Relaxed structures from a DFT study of As on Ga's site at the coherent twin boundary on (111) in GaAs (F-43m); a rotation twin

They can include metastable forms, forms that only their symmetry keeps from distorting, and reference structures, such as a clean host or a free molecule. Many lattices were held, and may come from another functional. Learned potentials proposed many of the starting structures, and made any amorphous part.

A periodic cell with the fault and a point defect at one site (121 As and 119 Ga atoms), relaxed in r2SCAN:
240
Lattice="12.0318 -6.9465 0 0 13.8931 0 0 0 32.7749" pbc="T T T"
As 10.013 -3.466 2.415
As 4.013 -0.002 2.435
As 8.02 0.001 2.434
As 2.005 3.476 2.435
As 6.029 3.481 2.414
As 10.028 3.473 2.434
As -0.001 6.945 2.434
As 4.011 6.945 2.434
As 8.022 6.948 2.434
As 12.029 6.945 2.435
As 2.005 10.404 2.415
As 6.014 10.419 2.434
Ga 12.016 -4.622 3.221
Ga 4.027 2.325 3.22
Ga 2.006 12.717 3.221
Ga 8.02 -4.63 3.253
Ga 6.019 -1.16 3.256
Ga 10.025 -1.157 3.252
Ga 8.023 2.316 3.252
Ga 2.005 5.792 3.255
Ga 6.018 5.79 3.252
Ga 10.024 5.787 3.255
Ga 0 9.26 3.253
Ga 4.011 9.26 3.252
As 11.924 -4.569 5.663
As 6.016 -1.158 5.712
As 10.015 -1.147 5.707
As 8.038 2.32 5.708
As 12.03 2.298 5.708
As 4.121 2.378 5.663
As 2.006 5.787 5.711
As 6.03 5.799 5.708
As 10.029 5.789 5.711
As 4.015 9.245 5.708
As 8.006 9.267 5.708
As 2.007 12.609 5.664
Ga 8.022 -2.316 6.536
Ga 12.017 -2.288 6.54
As 2.007 1.158 6.544
Ga 6.05 1.157 6.54
Ga 10.028 1.157 6.536
Ga 8.023 4.631 6.536
Ga 12.016 4.603 6.54
Ga 4.028 4.659 6.54
Ga 2.007 8.103 6.536
Ga 6.017 8.104 6.536
Ga 9.996 8.103 6.54
Ga 4.029 11.549 6.541
As 10.027 -5.789 9.008
As 8.024 -2.317 9.006
As 6.021 1.158 9.008
As 10.029 1.157 9.007
As 0 4.631 9.008
As 4.015 4.631 9.008
As 8.024 4.63 9.006
As 2.008 8.103 9.006
As 6.018 8.103 9.007
As 0.003 11.574 9.008
As 4.013 11.574 9.008
As 2.008 1.156 9.181
Ga 8.021 -4.632 9.83
Ga 6.019 -1.16 9.828
Ga 10.027 -1.158 9.83
Ga 8.026 2.315 9.831
Ga 2.007 5.788 9.828
Ga 6.02 5.789 9.83
Ga 10.028 5.787 9.828
Ga 0.002 9.258 9.83
Ga 4.013 9.258 9.83
Ga 12.013 -4.62 9.859
Ga 4.035 2.327 9.859
Ga 2.008 12.709 9.859
As 8.023 -4.63 12.284
As 12.022 -4.625 12.306
As 6.019 -1.159 12.282
As 10.028 -1.159 12.284
As 4.028 2.322 12.306
As 8.026 2.316 12.285
As 2.009 5.787 12.282
As 6.022 5.787 12.285
As 10.031 5.788 12.282
As 0.005 9.258 12.284
As 4.013 9.258 12.285
As 2.009 12.718 12.306
Ga 6.017 -3.475 13.1
Ga 10.019 -3.469 13.118
Ga 0.003 -0.002 13.103
Ga 4.015 -0.002 13.102
Ga 8.024 0 13.1
Ga 2.009 3.472 13.102
Ga 6.03 3.477 13.118
Ga 10.032 3.471 13.1
Ga 0.002 6.943 13.101
Ga 4.015 6.943 13.1
Ga 8.025 6.947 13.1
Ga 2.009 10.405 13.119
As 6.02 -3.475 15.556
As 10.025 -3.472 15.569
As 0.004 -0.002 15.558
As 4.016 -0.002 15.558
As 8.025 -0.002 15.556
As 2.01 3.472 15.558
As 6.026 3.474 15.569
As 10.032 3.472 15.556
As 0.004 6.944 15.556
As 4.015 6.944 15.556
As 8.027 6.945 15.556
As 2.01 10.411 15.57
Ga 10.03 -5.791 16.376
Ga 4.015 -2.318 16.376
Ga 8.02 -2.315 16.381
Ga 2.01 1.155 16.374
Ga 6.021 1.156 16.377
Ga 10.031 1.156 16.374
Ga 0.004 4.629 16.377
Ga 4.015 4.629 16.376
Ga 8.03 4.632 16.381
Ga 2.01 8.096 16.381
Ga 6.02 8.102 16.373
Ga 0.004 11.575 16.377
As 10.031 -5.791 18.831
As 4.015 -2.318 18.831
As 8.023 -2.316 18.834
As 2.01 1.156 18.829
As 6.021 1.155 18.831
As 10.031 1.156 18.829
As 0.005 4.629 18.831
As 4.015 4.63 18.831
As 8.028 4.631 18.834
As 2.01 8.099 18.834
As 6.02 8.102 18.829
As 0.004 11.575 18.831
Ga 8.025 -4.633 19.647
Ga 2.009 -1.16 19.646
Ga 10.03 -1.16 19.647
Ga 0.004 2.313 19.646
Ga 4.015 2.314 19.646
Ga 8.025 2.314 19.647
Ga 6.02 5.787 19.647
Ga 0.004 9.259 19.647
Ga 4.015 9.26 19.647
Ga 6.018 -1.159 19.651
Ga 2.009 5.785 19.651
Ga 10.032 5.788 19.651
As 8.024 -4.632 22.1
As 2.008 -1.159 22.1
As 6.018 -1.159 22.103
As 10.029 -1.159 22.1
As 0.003 2.314 22.1
As 4.014 2.314 22.1
As 8.024 2.314 22.1
As 2.008 5.787 22.103
As 6.019 5.788 22.1
As 10.03 5.788 22.103
As 0.003 9.261 22.1
As 4.014 9.261 22.1
Ga 6.018 -3.475 22.924
Ga 10.029 -3.475 22.923
Ga 0.003 -0.001 22.923
Ga 4.012 -0.001 22.923
Ga 8.024 -0.001 22.923
Ga 2.007 3.47 22.923
Ga 6.018 3.472 22.923
Ga 10.029 3.472 22.923
Ga 0.002 6.945 22.924
Ga 4.013 6.945 22.923
Ga 8.023 6.946 22.923
Ga 2.008 10.419 22.923
As 6.017 -3.474 25.391
As 10.028 -3.474 25.391
As 0.002 0 25.39
As 4.01 0 25.39
As 8.023 0 25.39
As 2.007 3.471 25.39
As 6.017 3.473 25.391
As 10.027 3.473 25.391
As 0.001 6.947 25.391
As 4.012 6.946 25.39
As 8.022 6.946 25.39
As 2.006 10.42 25.391
Ga 8.022 -4.631 26.21
Ga 2.006 -1.158 26.21
Ga 6.016 -1.157 26.206
Ga 10.028 -1.158 26.21
Ga 0.002 2.315 26.21
Ga 4.012 2.315 26.21
Ga 8.022 2.315 26.21
Ga 2.006 5.787 26.206
Ga 6.017 5.789 26.21
Ga 10.029 5.789 26.206
Ga 0.001 9.262 26.21
Ga 4.012 9.262 26.21
As 8.02 -4.631 28.663
As 2.005 -1.158 28.664
As 6.013 -1.157 28.658
As 10.026 -1.158 28.663
As 0 2.315 28.663
As 4.01 2.315 28.664
As 8.021 2.315 28.663
As 2.005 5.786 28.658
As 6.016 5.789 28.663
As 10.028 5.79 28.658
As 0 9.261 28.663
As 4.01 9.261 28.663
Ga 10.026 -5.789 29.478
Ga 4.011 -2.316 29.479
Ga 8.017 -2.313 29.474
Ga 2.005 1.158 29.481
Ga 6.016 1.157 29.479
Ga 10.026 1.158 29.48
Ga 0 4.631 29.479
Ga 4.01 4.631 29.478
Ga 8.025 4.633 29.473
Ga 2.005 8.1 29.474
Ga 6.016 8.104 29.48
Ga -0.001 11.578 29.479
As 10.026 -5.788 31.933
As 8.012 -2.311 31.926
As 12.03 -2.316 31.933
As 2.005 1.157 31.937
As 6.015 1.158 31.933
As 10.026 1.158 31.936
As 4.011 4.63 31.933
As 8.028 4.635 31.926
As 2.004 8.095 31.926
As 6.015 8.104 31.936
As 0 11.577 31.933
As 4.009 11.577 31.933
Ga 10.016 -3.468 32.738
Ga 6.025 3.479 32.738
Ga 2.005 10.409 32.738
Ga 12.03 -6.947 32.753
Ga 6.014 -3.473 32.753
Ga 4.011 -0.001 32.753
Ga 8.019 0.001 32.752
Ga 2.005 3.474 32.753
Ga 10.028 3.474 32.752
Ga -0.001 6.945 32.752
Ga 4.01 6.945 32.753
Ga 8.022 6.948 32.752

A periodic cell with the fault and a point defect at one site (121 As and 119 Ga atoms), relaxed in r2SCAN:
240
Lattice="12.0318 -6.9465 0 0 13.8931 0 0 0 32.7749" pbc="T T T"
As 10.02 -3.47 2.432
As -0.001 0.002 2.436
As 4.008 0.005 2.438
As 8.017 0.002 2.436
As 12.025 0.003 2.432
As 2.006 3.473 2.439
As 6.009 3.472 2.439
As 10.027 3.477 2.432
As 4.008 6.946 2.436
As 8.023 6.949 2.432
As 2.003 10.416 2.432
As 6.013 10.416 2.432
Ga 12.026 -4.625 3.246
Ga 6.011 -1.162 3.246
Ga 8.022 2.321 3.246
Ga 1.997 5.791 3.246
Ga 6.019 5.791 3.246
Ga 2.005 12.731 3.246
Ga 8.018 -4.63 3.253
Ga 10.022 -1.156 3.254
Ga 4.008 2.316 3.274
Ga 12.029 2.316 3.253
Ga 10.026 5.791 3.254
Ga 4.008 9.261 3.254
As 12.018 -4.623 5.697
As 6.012 -1.168 5.698
As 10.02 -1.155 5.709
As 4.006 2.317 5.736
As 8.027 2.323 5.698
As 12.028 2.317 5.707
As 1.991 5.795 5.698
As 6.022 5.795 5.698
As 10.026 5.792 5.709
As 4.007 9.26 5.709
As 8.017 9.263 5.707
As 2.003 12.725 5.698
Ga 10.022 -5.786 6.532
Ga 8.018 -2.316 6.532
Ga 12.026 -2.312 6.53
Ga 1.977 1.145 6.506
Ga 6.037 1.145 6.507
Ga 10.024 1.16 6.533
Ga 8.021 4.634 6.529
Ga 12.029 4.631 6.533
Ga 4.007 4.661 6.507
Ga 2 8.107 6.533
Ga 6.014 8.106 6.533
Ga 4.008 11.576 6.529
As 4.006 -2.314 9.001
As 8.03 -2.327 9.001
As 12.027 -2.314 9.001
As 1.868 1.082 8.952
As 6.142 1.084 8.953
As 10.04 1.155 9.002
As 8.017 4.634 9
As 12.015 4.618 9.001
As 4.006 4.787 8.952
As 1.994 8.124 9.001
As 6.017 8.124 9.002
As 10.003 8.103 9.001
Ga 8.016 -4.628 9.825
Ga 11.989 -4.626 9.828
Ga 6.027 -1.191 9.827
Ga 10.021 -1.156 9.822
As 4.005 2.318 9.797
Ga 8.055 2.322 9.828
Ga 12.027 2.317 9.825
Ga 1.978 5.821 9.828
Ga 6.034 5.821 9.828
Ga 10.023 5.791 9.822
Ga 4.006 9.262 9.822
Ga 1.985 12.701 9.828
As 8.018 -4.629 12.282
As 12.025 -4.63 12.281
As 6.017 -1.159 12.281
As 10.024 -1.157 12.279
As 8.022 2.317 12.281
As 12.028 2.317 12.282
As 2.001 5.795 12.281
As 6.013 5.795 12.281
As 10.022 5.79 12.278
As 4.007 9.266 12.278
As 1.999 12.734 12.281
As 4.008 2.316 12.385
Ga 10.02 -3.471 13.102
Ga 4.007 -0.023 13.116
Ga 8.021 0.001 13.1
Ga 12.026 0.003 13.103
Ga 1.983 3.486 13.116
Ga 6.032 3.487 13.116
Ga 10.026 3.476 13.102
Ga 12.025 6.947 13.1
Ga 4.007 6.952 13.1
Ga 8.02 6.95 13.102
Ga 2.001 10.418 13.102
Ga 6.013 10.419 13.103
As 12.029 -6.945 15.556
As 6.013 -3.473 15.558
As 10.023 -3.47 15.558
As 4.009 -0.008 15.568
As 8.019 0.002 15.556
As 12.028 0.002 15.559
As 1.995 3.48 15.569
As 6.022 3.48 15.568
As 10.025 3.477 15.558
As 4.008 6.949 15.555
As 8.02 6.949 15.558
As 2.003 10.42 15.558
Ga 10.024 -5.786 16.375
Ga 8.017 -2.314 16.376
Ga 12.022 -2.31 16.386
Ga 2.002 1.159 16.375
Ga 6.014 1.159 16.375
Ga 10.024 1.161 16.376
Ga 4.008 4.634 16.375
Ga 8.025 4.637 16.386
Ga 12.03 4.633 16.375
Ga 2.002 8.105 16.376
Ga 6.014 8.105 16.376
Ga 4.007 11.571 16.386
As 10.027 -5.787 18.831
As 8.02 -2.314 18.831
As 12.028 -2.313 18.839
As 2.005 1.158 18.83
As 6.016 1.158 18.831
As 10.026 1.159 18.831
As 4.01 4.632 18.831
As 8.025 4.634 18.839
As 2.005 8.104 18.831
As 6.016 8.104 18.831
As 0 11.579 18.831
As 4.01 11.574 18.839
Ga 8.02 -4.63 19.648
Ga 2.004 -1.157 19.65
Ga 6.015 -1.158 19.65
Ga -0.001 2.316 19.65
Ga 4.01 2.316 19.647
Ga 8.02 2.317 19.65
Ga 2.004 5.79 19.65
Ga 6.015 5.789 19.65
Ga -0.001 9.263 19.648
Ga 10.023 -1.155 19.653
Ga 10.029 5.792 19.653
Ga 4.01 9.259 19.653
As 8.022 -4.631 22.102
As 2.006 -1.158 22.103
As 6.017 -1.158 22.103
As 10.026 -1.157 22.106
As 0.001 2.315 22.103
As 4.011 2.316 22.101
As 8.022 2.315 22.103
As 2.006 5.789 22.103
As 6.017 5.789 22.103
As 10.029 5.79 22.106
As 0.001 9.262 22.102
As 4.011 9.26 22.105
Ga 6.016 -3.474 22.926
Ga 10.026 -3.473 22.926
Ga 0.002 0.001 22.929
Ga 4.011 0 22.925
Ga 8.02 0 22.928
Ga 2.006 3.473 22.925
Ga 6.016 3.473 22.925
Ga 10.027 3.474 22.926
Ga 0 6.947 22.926
Ga 4.011 6.945 22.928
Ga 8.022 6.947 22.926
Ga 2.006 10.419 22.926
As 6.017 -3.474 25.394
As 10.028 -3.474 25.394
As 0.002 0 25.396
As 4.012 0 25.393
As 8.022 0 25.396
As 2.007 3.473 25.393
As 6.017 3.473 25.393
As 10.028 3.473 25.394
As 0.001 6.946 25.394
As 4.012 6.946 25.396
As 8.022 6.946 25.394
As 2.006 10.42 25.394
Ga 8.023 -4.631 26.214
Ga 2.008 -1.158 26.213
Ga 6.016 -1.158 26.213
Ga 10.028 -1.158 26.214
Ga 0.002 2.316 26.213
Ga 4.012 2.316 26.213
Ga 8.022 2.316 26.213
Ga 2.006 5.788 26.214
Ga 6.018 5.788 26.213
Ga 10.028 5.789 26.214
Ga 0.001 9.262 26.214
Ga 4.012 9.262 26.214
As 8.022 -4.632 28.666
As 2.006 -1.158 28.666
As 6.015 -1.158 28.666
As 10.027 -1.159 28.667
As 0.001 2.315 28.666
As 4.011 2.315 28.666
As 8.021 2.316 28.666
As 2.005 5.787 28.666
As 6.016 5.788 28.666
As 10.026 5.788 28.667
As 0 9.261 28.666
As 4.011 9.262 28.667
Ga 10.028 -5.789 29.483
Ga 4.011 -2.316 29.485
Ga 8.021 -2.315 29.482
Ga 2.006 1.157 29.484
Ga 6.016 1.158 29.484
Ga 10.026 1.158 29.483
Ga 0.001 4.631 29.485
Ga 4.011 4.631 29.484
Ga 8.021 4.631 29.485
Ga 2.006 8.103 29.482
Ga 6.016 8.104 29.482
Ga 0.001 11.578 29.482
As 10.027 -5.788 31.937
As 4.009 -2.314 31.94
As 8.018 -2.314 31.936
As 2.004 1.158 31.939
As 6.014 1.158 31.939
As 10.024 1.159 31.937
As 0 4.631 31.94
As 4.009 4.631 31.939
As 8.019 4.631 31.94
As 2.004 8.103 31.937
As 6.015 8.103 31.936
As 0 11.578 31.937
Ga 10.024 -3.472 32.753
Ga 0 0 32.757
Ga 4.01 0.002 32.758
Ga 8.02 0.001 32.756
Ga 12.029 0.001 32.753
Ga 2.006 3.473 32.758
Ga 6.013 3.473 32.758
Ga 10.027 3.475 32.753
Ga 4.01 6.947 32.756
Ga 8.022 6.948 32.753
Ga 2.005 10.418 32.753
Ga 6.015 10.418 32.753

A periodic cell with the fault and a point defect at one site (121 As and 119 Ga atoms), relaxed in r2SCAN:
240
Lattice="12.0318 -6.9465 0 0 13.8931 0 0 0 32.7749" pbc="T T T"
As 10.008 -3.47 2.437
As 4.009 -0.136 2.385
As 8.02 -0.002 2.438
As 12.018 0.01 2.437
As 1.887 3.54 2.385
As 6.129 3.537 2.385
As 10.04 3.477 2.436
As 4.009 6.946 2.438
As 12.03 6.945 2.438
As 8.032 6.955 2.436
As 2 10.402 2.437
As 6.018 10.402 2.436
Ga 11.997 -4.635 3.26
Ga 6.034 -1.186 3.261
Ga 10.026 -1.159 3.259
As 4.009 2.313 3.255
Ga 8.051 2.311 3.261
Ga 12.029 2.314 3.256
Ga 1.99 5.818 3.261
Ga 6.028 5.816 3.26
Ga 10.025 5.788 3.259
Ga 4.009 9.261 3.259
Ga 8.018 9.26 3.256
Ga 1.985 12.707 3.26
As 8.021 -4.632 5.713
As 6.014 -1.16 5.715
As 10.025 -1.157 5.715
As -0.001 2.317 5.715
As 8.021 2.316 5.716
As 2.003 5.788 5.716
As 6.017 5.787 5.715
As 10.027 5.788 5.715
As 0 9.262 5.713
As 4.011 9.259 5.715
As 2.006 12.733 5.715
As 4.011 2.315 5.855
Ga 10.026 -5.789 6.54
Ga 8.021 -2.318 6.54
Ga 12.029 -2.315 6.543
Ga 10.028 1.159 6.54
Ga 8.023 4.631 6.543
Ga 2.004 8.104 6.54
Ga 6.018 8.104 6.54
Ga 0 11.576 6.54
Ga 4.01 11.574 6.543
Ga 1.986 1.146 6.569
Ga 6.036 1.145 6.569
Ga 4.01 4.654 6.569
As 4.01 -2.314 9.012
As 8.023 -2.317 9.009
As 1.994 1.151 9.031
As 6.028 1.15 9.031
As 10.028 1.157 9.01
As 0.001 4.63 9.012
As 4.01 4.644 9.031
As 8.019 4.629 9.013
As 12.03 4.63 9.009
As 2.005 8.106 9.01
As 6.016 8.106 9.009
As 10.025 8.103 9.009
Ga 8.021 -4.632 9.829
Ga 12.024 -4.631 9.84
Ga 6.019 -1.166 9.84
Ga 10.027 -1.159 9.83
Ga 4.01 2.315 9.822
Ga 8.028 2.315 9.841
Ga 2 5.794 9.84
Ga 6.019 5.794 9.84
Ga 10.025 5.788 9.83
Ga 0 9.262 9.83
Ga 4.01 9.262 9.83
Ga 2.001 12.728 9.84
As 8.022 -4.63 12.283
As 12.03 -4.628 12.29
As 6.017 -1.161 12.291
As 10.027 -1.156 12.284
As 4.012 2.317 12.279
As 8.026 2.318 12.291
As 2.003 5.791 12.291
As 6.02 5.791 12.291
As 10.028 5.79 12.283
As 0.001 9.263 12.284
As 4.012 9.262 12.284
As 2.006 12.732 12.29
Ga 10.025 -3.471 13.104
Ga 0.001 0 13.102
Ga 4.011 0.002 13.101
Ga 8.022 0 13.102
Ga 12.03 0.002 13.105
Ga 2.007 3.473 13.101
Ga 6.016 3.473 13.101
Ga 10.03 3.475 13.104
Ga 4.012 6.947 13.102
Ga 8.025 6.949 13.104
Ga 2.006 10.417 13.104
Ga 6.017 10.418 13.105
As 6.016 -3.474 15.558
As 10.025 -3.472 15.558
As 0 0 15.557
As 4.011 0.001 15.555
As 8.021 0.001 15.557
As 2.006 3.474 15.555
As 6.016 3.474 15.556
As 10.028 3.475 15.558
As -0.001 6.948 15.558
As 4.011 6.947 15.557
As 8.023 6.948 15.558
As 2.005 10.418 15.558
Ga 10.027 -5.788 16.375
Ga 4.011 -2.315 16.372
Ga 8.02 -2.315 16.375
Ga 2.005 1.158 16.373
Ga 6.016 1.158 16.373
Ga 10.026 1.159 16.375
Ga 0 4.632 16.372
Ga 4.011 4.631 16.373
Ga 8.021 4.632 16.372
Ga 2.006 8.104 16.375
Ga 6.016 8.104 16.375
Ga 0.001 11.578 16.375
As 10.025 -5.789 18.829
As 8.019 -2.315 18.829
As 12.03 -2.316 18.826
As 2.004 1.157 18.828
As 6.015 1.158 18.828
As 10.025 1.158 18.829
As 4.01 4.631 18.828
As 8.02 4.631 18.827
As 2.004 8.103 18.829
As 6.015 8.104 18.829
As -0.001 11.577 18.829
As 4.009 11.577 18.826
Ga 8.019 -4.631 19.645
Ga 2.004 -1.158 19.644
Ga 6.013 -1.158 19.644
Ga 10.025 -1.158 19.645
Ga -0.001 2.316 19.644
Ga 4.009 2.315 19.645
Ga 8.019 2.316 19.644
Ga 12.03 2.315 19.645
Ga 2.003 5.787 19.645
Ga 6.015 5.787 19.644
Ga 10.025 5.788 19.645
Ga 4.009 9.262 19.645
As 12.029 -4.631 22.096
As 6.012 -1.159 22.097
As 10.024 -1.159 22.098
As 4.008 2.314 22.098
As 8.018 2.315 22.097
As 12.029 2.314 22.098
As 2.001 5.787 22.097
As 6.014 5.786 22.097
As 10.024 5.787 22.098
As 4.008 9.261 22.098
As 8.018 9.261 22.098
As 2.004 12.733 22.097
Ga 10.023 -3.475 22.921
Ga 4.007 -0.001 22.921
Ga 8.017 -0.001 22.916
Ga 12.029 -0.001 22.922
Ga 2.002 3.471 22.921
Ga 6.012 3.472 22.921
Ga 10.024 3.471 22.92
Ga 4.008 6.944 22.917
Ga 8.018 6.945 22.92
Ga 12.03 6.946 22.916
Ga 2.002 10.418 22.921
Ga 6.013 10.419 22.921
As 10.022 -3.475 25.388
As -0.001 0 25.382
As 4.007 -0.002 25.389
As 8.015 0 25.383
As 12.028 -0.002 25.389
As 2.002 3.471 25.389
As 6.012 3.471 25.389
As 10.023 3.471 25.388
As 4.007 6.942 25.383
As 8.018 6.945 25.388
As 2.002 10.418 25.388
As 6.012 10.418 25.389
Ga 12.028 -4.633 26.206
Ga 6.013 -1.159 26.206
Ga 10.019 -1.157 26.202
Ga 4.007 2.314 26.209
Ga 8.018 2.313 26.206
Ga 12.029 2.314 26.209
Ga 2.003 5.787 26.207
Ga 6.013 5.787 26.206
Ga 10.028 5.79 26.201
Ga 4.007 9.255 26.202
Ga 8.018 9.261 26.208
Ga 2.001 12.734 26.206
As 12.028 -4.632 28.659
As 6.011 -1.161 28.659
As 10.014 -1.156 28.652
As 4.007 2.313 28.663
As 8.018 2.314 28.659
As 12.028 2.313 28.663
As 2.001 5.786 28.659
As 6.013 5.787 28.659
As 10.031 5.791 28.652
As 4.007 9.25 28.652
As 8.017 9.26 28.663
As 2.002 12.732 28.659
Ga 8.016 -2.317 29.479
Ga 12.018 -2.312 29.463
Ga 2 1.155 29.478
Ga 6.014 1.155 29.477
Ga 10.022 1.157 29.479
Ga 4.008 4.63 29.477
Ga 8.028 4.635 29.462
Ga 12.03 4.63 29.478
Ga 2.001 8.1 29.479
Ga 6.013 8.101 29.479
Ga 10.025 8.103 29.478
Ga 4.007 11.564 29.463
As 8.017 -2.318 31.936
As 12.015 -2.31 31.914
As 2 1.154 31.934
As 6.016 1.154 31.934
As 10.024 1.157 31.936
As 4.008 4.632 31.934
As 8.032 4.637 31.913
As 2.001 8.101 31.936
As 6.014 8.101 31.936
As 10.024 8.104 31.935
As -0.001 11.575 31.936
As 4.008 11.56 31.914
Ga 4.009 -0.02 32.72
Ga 1.987 3.481 32.72
Ga 6.03 3.481 32.719
Ga 10.023 -3.474 32.754
Ga 8.022 -0.003 32.755
Ga 12.028 -0.002 32.755
Ga 10.025 3.473 32.754
Ga 4.008 6.948 32.755
Ga 8.02 6.945 32.754
Ga 12.027 6.943 32.756
Ga 2.003 10.417 32.755
Ga 6.013 10.417 32.755
